Relaxed structures from a DFT study of the asymmetric 52.2° grain boundary (5 -11 3)/(-5 -9 7) (Σ31) in CsCl-type RuAl

They can include metastable forms and reference structures, such as a clean host or a free molecule. Learned potentials proposed many of the starting structures, and made any amorphous part.

A form of the boundary (128 Al and 128 Ru atoms), relaxed in r2SCAN:
256
Lattice="7.3069 0 -0.0068 1.2178 15.1617 -0.0072 -1.3458 -3.2473 31.2104" pbc="T T T"
Ru 3.653 0 0
Al 2.463 4.773 0.064
Ru 1.192 9.591 0.288
Ru 4.893 4.005 0.427
Al 7.299 14.379 0.386
Al 3.631 8.822 0.638
Ru 2.432 13.595 0.74
Al 7.336 3.217 0.772
Ru 6.085 8.033 0.957
Al 4.853 12.813 1.124
Ru 2.453 2.434 1.157
Al 1.22 7.246 1.318
Al 4.878 1.641 1.538
Ru 7.289 12.035 1.504
Ru 3.669 6.46 1.634
Ru 0.019 0.869 1.892
Al 2.417 11.265 1.867
Al 6.112 5.676 1.984
Ru 4.853 10.478 2.221
Al 2.446 0.079 2.27
Ru 1.241 4.888 2.327
Al 7.281 9.712 2.589
Al 3.68 4.09 2.694
Ru 6.083 14.452 2.672
Ru 2.416 8.928 2.92
Ru 6.117 3.307 3.02
Al 1.236 13.693 3.013
Al 4.867 8.151 3.235
Al 1.245 2.528 3.417
Ru 3.656 12.909 3.438
Ru 7.297 7.368 3.583
Ru 3.664 1.718 3.819
Al 6.047 12.112 3.812
Al 2.45 6.558 3.877
Al 6.129 0.951 4.131
Ru 4.878 5.801 4.231
Ru 1.2 11.364 4.182
Al 7.281 4.962 4.545
Al 3.623 10.603 4.536
Ru 1.264 0.191 4.558
Ru 2.45 4.191 4.929
Ru 6.059 9.817 4.923
Al 4.854 14.547 5.016
Al 4.911 3.424 5.211
Al 1.161 9.059 5.229
Ru 7.304 13.753 5.275
Ru 3.624 8.266 5.494
Ru 0.024 2.626 5.679
Al 2.451 13.045 5.718
Al 6.031 7.515 5.856
Al 2.438 1.827 6.126
Ru 1.137 6.661 6.073
Ru 4.784 12.212 6.236
Ru 4.961 1.098 6.398
Al 3.6 5.907 6.419
Al 7.217 11.418 6.52
Al 0.038 0.243 6.699
Ru 5.964 5.129 6.829
Al 1.063 4.41 6.999
Ru 2.344 10.64 6.958
Al 4.844 9.889 7.218
Al 6.092 13.873 7.43
Ru 3.746 3.511 7.478
Ru 2.346 -0.373 7.597
Al 2.367 8.052 7.604
Al 6.195 2.91 7.886
Ru 7.309 9.135 7.87
Ru 1.228 13.055 7.962
Al 7.13 6.7 8.178
Ru 4.731 7.541 8.219
Al 4.313 1.106 8.632
Ru 1.417 2.644 8.581
Al 3.691 12.276 8.63
Ru 2.424 5.597 8.651
Ru 7.028 0.764 9.079
Al 4.904 5.188 9.218
Ru 6.104 11.581 9.198
Ru 2.464 9.802 9.299
Ru 7.323 4.843 9.849
Al 7.09 13.854 9.808
Ru 3.506 3.076 9.928
Al 1.315 7.513 9.971
Al 2.238 0.704 10.095
Al 4.93 9.411 10.064
Ru 2.326 13.715 10.269
Ru 3.664 7.184 10.541
Al 6.052 2.738 10.59
Al 1.074 11.545 10.564
Ru 7.278 9.305 10.854
Ru 4.707 0.623 10.966
Al 2.302 4.945 11.101
Al 4.76 13.472 11.147
Ru 1.142 2.605 11.309
Al 6.106 6.899 11.272
Ru 3.577 11.263 11.284
Al -0.098 0.37 11.706
Ru 4.793 4.687 11.724
Al 2.386 9.026 11.914
Ru 7.197 13.283 12.087
Al 5.97 11.044 12.237
Ru 1.123 6.761 12.271
Al 3.544 2.419 12.382
Ru 2.347 0.153 12.541
Al 7.216 4.476 12.578
Ru 4.851 8.769 12.576
Al 2.372 13.069 12.798
Ru 6.028 2.229 13.055
Al 3.59 6.534 13.105
Ru 1.121 10.867 13.103
Al 4.769 -0.015 13.441
Ru 2.329 4.293 13.514
Al 7.234 8.631 13.51
Ru 4.795 12.877 13.649
Al 1.15 2.016 13.88
Ru 6.031 6.345 13.87
Al 3.573 10.645 13.876
Ru -0.082 -0.228 14.185
Al 4.792 4.108 14.302
Ru 2.369 8.401 14.374
Al 7.221 12.692 14.555
Ru 3.575 1.837 14.795
Al 1.134 6.152 14.803
Ru 5.991 10.461 14.808
Al 2.357 -0.426 15.037
Ru -0.08 3.888 15.152
Al 4.814 8.189 15.155
Ru 2.369 12.493 15.302
Al 6.036 1.631 15.575
Ru 3.575 5.951 15.604
Al 1.114 10.271 15.633
Ru 4.78 -0.591 15.906
Al 2.336 3.713 16.053
Ru 7.23 8.013 16.055
Al 4.793 12.328 16.17
Ru 1.159 1.44 16.4
Al 6.016 5.749 16.404
Ru 3.575 10.065 16.413
Al -0.071 -0.79 16.653
Ru 4.78 3.501 16.834
Al 2.357 7.794 16.906
Ru 7.232 12.13 17.023
Al 3.576 1.257 17.332
Ru 1.118 5.557 17.338
Al 5.999 9.886 17.328
Ru 2.355 -0.975 17.559
Al -0.084 3.271 17.698
Ru 4.821 7.609 17.694
Al 2.381 11.916 17.767
Ru 6.029 1.035 18.105
Al 3.559 5.368 18.103
Ru 1.122 9.672 18.152
Al 4.777 -1.167 18.41
Ru 2.299 3.133 18.631
Al 7.24 7.426 18.623
Ru 4.802 11.749 18.667
Al 3.606 9.483 18.826
Ru 6.027 5.141 18.937
Al 1.18 0.857 18.971
Ru -0.048 -1.381 19.121
Al 4.764 2.876 19.293
Ru 2.357 7.215 19.484
Al 7.248 11.532 19.501
Ru 3.573 0.639 19.924
Al 1.044 5.003 19.936
Ru 6.008 9.297 19.899
Al 2.389 -1.57 20.061
Al 4.848 6.957 20.107
Ru 2.442 11.279 20.241
Ru -0.128 2.597 20.353
Al 6.076 0.357 20.644
Al 1.098 9.164 20.617
Ru 3.486 4.718 20.667
Ru 4.824 -1.813 20.938
Al 2.22 2.491 21.144
Al 4.911 11.198 21.112
Al 5.834 4.388 21.237
Ru 3.644 8.826 21.28
Al 0.06 -1.952 21.4
Ru -0.173 7.059 21.359
Ru 4.686 2.1 21.909
Ru 1.045 0.321 22.009
Al 2.246 6.714 21.99
Ru 7.428 11.138 22.122
Al 3.458 -0.375 22.578
Ru 4.725 6.305 22.557
Ru 5.733 9.257 22.627
Al 2.837 10.796 22.575
Ru 2.419 4.361 22.989
Al 0.019 5.202 23.03
Ru 5.922 -1.153 23.246
Ru -0.16 2.767 23.338
Al 0.955 8.992 23.321
Al 4.783 3.85 23.604
Ru 4.804 12.275 23.61
Ru 3.404 8.391 23.73
Al 1.058 -1.971 23.778
Al 2.305 2.013 23.99
Ru 4.805 1.262 24.25
Al 6.087 7.492 24.209
Ru 1.186 6.773 24.378
Al 7.112 11.659 24.509
Al -0.067 0.484 24.688
Al 3.549 5.995 24.789
Ru 2.188 10.804 24.81
Ru 2.366 -0.31 24.972
Ru 6.013 5.241 25.135
Al 4.711 10.074 25.082
Al 1.118 4.386 25.351
Al 4.699 -1.143 25.49
Ru 7.125 9.276 25.529
Ru 3.526 3.636 25.714
Ru -0.154 -1.851 25.933
Al 5.989 2.843 25.979
Al 2.238 8.478 25.997
Al 2.296 -2.645 26.191
Ru 1.09 2.085 26.285
Ru 4.7 7.711 26.278
Ru 5.886 11.711 26.649
Al 3.526 1.299 26.672
Al -0.131 6.94 26.663
Ru 5.95 0.537 27.026
Ru 2.272 6.1 26.977
Al 1.02 10.951 27.077
Al 4.7 5.344 27.331
Al 1.102 -0.21 27.396
Ru 3.486 10.184 27.388
Ru -0.147 4.534 27.625
Ru 3.494 -1.008 27.77
Al 5.905 9.374 27.79
Al 2.282 3.751 27.972
Al 5.914 -1.791 28.195
Ru 1.032 8.594 28.188
Ru 4.734 2.974 28.288
Ru 1.067 -2.55 28.535
Al 3.47 7.812 28.514
Al -0.131 2.19 28.619
Ru 5.909 7.014 28.881
Al 4.703 11.823 28.938
Ru 2.297 1.424 28.987
Al 1.037 6.226 29.224
Al 4.733 0.637 29.341
Ru 7.13 11.033 29.316
Ru 3.481 5.442 29.574
Ru -0.139 -0.133 29.704
Al 2.272 10.261 29.67
Al 5.929 4.656 29.889
Al 2.297 -0.911 30.084
Ru 4.696 9.468 30.051
Ru 1.064 3.869 30.251
Al -0.186 8.685 30.436
Ru 4.718 -1.693 30.468
Al 3.518 3.08 30.569
Al -0.149 -2.477 30.822
Ru 2.256 7.897 30.78
Ru 5.957 2.311 30.92
Al 4.687 7.129 31.143

A form of the boundary (137 Al and 137 Ru atoms), relaxed in r2SCAN:
274
Lattice="7.3069 0 0.0002 1.2178 15.1617 0.0033 -0.8636 -5.9158 33.4486" pbc="T T T"
Ru 4.262 7.581 0
Al 3.05 12.373 0.097
Ru 0.607 2.003 0.245
Al 6.721 6.803 0.327
Ru 5.491 11.605 0.46
Al 3.048 1.226 0.61
Ru 1.823 6.006 0.742
Al 7.923 10.799 0.819
Ru 5.478 0.437 0.962
Al 4.244 5.215 1.094
Ru 3.052 10.024 1.176
Al 1.825 14.831 1.327
Ru 6.69 4.446 1.477
Al 5.508 9.244 1.514
Ru 4.261 14.051 1.665
Al 1.829 3.672 1.812
Ru 7.927 8.448 1.923
Al 6.684 13.262 2.049
Ru 4.258 2.88 2.198
Al 3.04 7.65 2.292
Ru 1.817 12.483 2.378
Al 6.68 2.089 2.533
Ru 5.531 6.866 2.571
Al 4.272 11.71 2.706
Ru 1.841 1.344 2.888
Al 0.648 6.115 3.03
Ru 6.697 10.906 3.098
Al 4.249 0.542 3.275
Ru 3.057 5.298 3.4
Al 1.811 10.108 3.432
Ru 6.68 -0.231 3.603
Ru 4.272 9.347 3.744
Al 5.459 4.545 3.804
Al 3.042 14.195 3.93
Ru 0.587 3.745 4.073
Al 6.689 8.549 4.169
Ru 5.444 13.37 4.333
Al 3.02 2.977 4.548
Al 4.374 6.97 4.696
Ru 1.849 7.756 4.682
Al 7.832 12.581 4.654
Ru 5.45 2.211 4.844
Ru 2.997 11.859 4.928
Al 0.638 1.436 5.123
Ru 6.722 6.24 5.32
Al 5.417 11.03 5.329
Ru 3.021 0.636 5.615
Al 1.757 5.289 5.575
Al 3.023 9.628 5.835
Ru 7.808 10.222 5.754
Al 5.424 -0.128 5.894
Ru 0.557 -0.946 6.186
Al 6.681 3.896 6.304
Ru 4.181 4.685 6.253
Ru 5.298 8.678 6.449
Al 4.186 13.444 6.617
Al 3.241 6.997 6.933
Al 7.687 8.031 6.872
Ru 1.764 3.112 6.995
Ru 6.549 12.644 7.002
Al 1.708 11.874 7.088
Al 4.24 2.23 7.153
Ru 6.805 1.545 7.345
Al 5.752 6.198 7.561
Ru 4.191 11.068 7.64
Al 1.818 0.535 7.837
Ru 1.143 5.954 8.033
Ru 2.455 8.945 8.081
Ru 6.673 10.337 8.178
Al 6.612 -0.886 8.272
Ru 4.199 -0.097 8.478
Ru 7.086 3.996 8.853
Al 4.892 8.577 8.916
Ru 2.841 13.228 8.908
Ru 3.757 6.307 9.21
Al 2.602 4.039 9.288
Al 5.881 1.687 9.431
Al 1.547 10.827 9.47
Al 5.24 12.626 9.481
Ru 7.478 8.436 9.586
Ru 1.228 1.959 9.761
Al 6.276 6.277 10.14
Ru 5.06 4.01 10.235
Ru 3.893 10.53 10.151
Ru 7.535 12.712 10.37
Al 0.315 -0.255 10.528
Al 2.595 8.23 10.535
Al 3.682 1.721 10.742
Ru 1.377 5.919 10.746
Ru 2.71 -0.578 10.957
Al 6.318 10.331 10.976
Ru 5.04 8.085 11.345
Al 0.173 3.725 11.352
Al 2.616 12.392 11.474
Ru 6.237 1.518 11.743
Al 3.81 5.83 11.745
Ru 1.407 10.113 11.804
Al 5.077 -0.77 11.938
Ru 2.604 3.581 11.986
Al 7.487 7.833 12.153
Ru 5.077 12.184 12.173
Al 1.45 1.308 12.407
Ru 6.245 5.598 12.55
Al 3.839 9.916 12.701
Ru 0.191 -0.946 12.824
Al 4.998 3.405 12.893
Ru 2.585 7.655 13.004
Al 7.475 11.984 13.062
Ru 3.862 1.098 13.222
Al 1.379 5.409 13.359
Ru 6.279 9.719 13.471
Al 2.647 -1.15 13.57
Ru 0.175 3.148 13.784
Al 5.029 7.47 13.854
Ru 2.605 11.779 13.951
Al 6.274 0.875 14.188
Ru 3.809 5.213 14.223
Al 1.394 9.523 14.312
Ru 5.057 -1.365 14.455
Al 2.624 2.955 14.536
Ru 7.463 7.265 14.672
Al 5.039 11.569 14.753
Ru 1.422 0.704 14.932
Al 6.253 5.025 15.061
Ru 3.823 9.319 15.182
Al 0.191 -1.543 15.321
Ru 5.056 2.774 15.416
Al 2.592 7.072 15.521
Ru 7.471 11.382 15.619
Al 3.85 0.514 15.752
Ru 1.393 4.809 15.876
Al 6.255 9.132 15.992
Ru 2.63 -1.74 16.13
Al 0.184 2.561 16.278
Ru 5.032 6.885 16.373
Al 2.603 11.192 16.468
Ru 6.277 0.309 16.642
Al 3.831 4.627 16.725
Ru 1.386 8.944 16.808
Al 5.059 -1.939 16.982
Ru 2.63 2.368 17.077
Al 7.478 6.693 17.172
Ru 5.032 10.993 17.32
Al 1.407 0.121 17.458
Ru 6.269 4.444 17.574
Al 3.812 8.739 17.698
Ru 0.191 -2.129 17.831
Al 5.07 2.181 17.929
Ru 2.606 6.48 18.034
Al 7.471 10.796 18.129
Ru 3.84 -0.066 18.268
Al 1.409 4.228 18.389
Ru 6.24 8.549 18.517
Al 2.623 -2.316 18.697
Ru 0.199 1.988 18.778
Al 5.038 6.299 18.914
Ru 2.606 10.618 18.995
Al 6.268 -0.27 19.138
Ru 3.853 4.04 19.227
Al 1.388 8.378 19.262
Ru 5.057 -2.525 19.499
Al 2.634 1.783 19.596
Ru 7.487 6.105 19.666
Al 5.015 10.403 19.88
Ru 1.383 -0.466 19.979
Al 6.283 3.844 20.091
Ru 3.8 8.155 20.228
Al 0.188 -2.73 20.388
Ru 5.078 1.598 20.445
Al 2.664 5.848 20.557
Ru 7.472 10.199 20.626
Al 3.823 -0.663 20.749
Ru 1.417 3.655 20.9
Al 6.212 7.945 21.043
Ru 2.586 -2.931 21.277
Al 0.175 1.42 21.297
Ru 5.058 5.672 21.464
Al 2.585 10.023 21.512
Ru 6.255 -0.86 21.646
Al 3.853 3.423 21.705
Ru 1.425 7.736 21.707
Al 5.046 -3.139 21.976
Ru 2.622 1.168 22.105
Al 7.489 5.528 22.098
Al 1.344 -1.078 22.474
Ru 4.952 9.831 22.493
Ru 6.285 3.334 22.704
Al 3.98 7.532 22.708
Al 5.067 1.023 22.914
Al 7.347 9.508 22.922
Ru 0.127 -3.459 23.08
Ru 2.602 5.244 23.215
Ru 3.769 -1.276 23.299
Al 1.386 2.976 23.31
Ru 6.434 7.295 23.689
Ru 0.184 0.817 23.864
Al 2.422 -3.373 23.969
Al 6.115 -1.574 23.98
Al 1.781 7.566 24.019
Ru 3.905 2.947 24.24
Al 5.06 5.214 24.162
Ru 4.821 -3.974 24.542
Al 2.77 0.677 24.534
Ru 0.576 5.257 24.597
Ru 3.463 9.351 24.972
Al 1.051 10.139 25.178
Ru 0.989 -1.084 25.272
Ru 5.207 0.308 25.369
Ru 6.519 3.299 25.417
Al 5.844 8.718 25.613
Ru 3.471 -1.815 25.81
Al 1.911 3.055 25.889
Ru 0.857 7.708 26.105
Al 3.422 7.023 26.297
Ru 1.113 -3.391 26.448
Al 5.954 -2.62 26.362
Al 4.422 2.256 26.517
Ru 5.898 6.141 26.455
Al -0.025 1.222 26.578
Al 3.476 -4.191 26.833
Ru 2.364 0.575 27.001
Al 0.982 5.357 27.146
Ru 3.481 4.568 27.197
Ru 7.105 10.2 27.263
Al 4.639 -0.375 27.615
Al 2.238 9.381 27.556
Ru -0.146 -0.968 27.696
Ru 4.641 8.617 27.835
Al 5.905 3.964 27.874
Al 2.245 -1.777 28.121
Ru 0.941 3.013 28.13
Al 7.024 7.817 28.327
Ru 4.666 -2.606 28.522
Ru 2.212 7.042 28.606
Al -0.17 -3.327 28.796
Ru 5.813 1.498 28.768
Al 3.288 2.283 28.754
Al 4.642 6.276 28.902
Ru 2.218 -4.117 29.117
Al 0.973 0.704 29.281
Ru 7.075 5.508 29.377
Al 4.62 -4.942 29.52
Al 2.204 4.708 29.646
Ru 3.39 -0.094 29.706
Ru 0.982 9.485 29.847
Al 5.851 -0.855 30.018
Ru 4.605 3.955 30.05
Al 3.414 8.711 30.175
Ru 0.965 -1.653 30.352
Al 7.014 3.138 30.42
Ru 5.821 7.91 30.562
Al 3.39 -2.457 30.744
Ru 2.132 2.387 30.879
Al 0.982 7.164 30.917
Ru 5.845 -3.23 31.072
Al 4.622 1.603 31.158
Ru 3.404 6.373 31.252
Al 0.978 -4.009 31.401
Ru -0.264 0.805 31.527
Al 5.833 5.581 31.638
Ru 3.401 -4.798 31.785
Al 2.154 0.009 31.936
Ru 0.972 4.807 31.972
Al 5.837 -5.578 32.123
Ru 4.61 -0.771 32.274
Al 3.418 4.038 32.355
Ru 2.184 8.817 32.488
Al -0.261 -1.546 32.631
Ru 5.839 3.247 32.708
Al 4.615 8.027 32.84
Ru 2.171 -2.352 32.99
Al 0.941 2.45 33.123
Ru 7.055 7.25 33.205
Al 4.612 -3.119 33.353
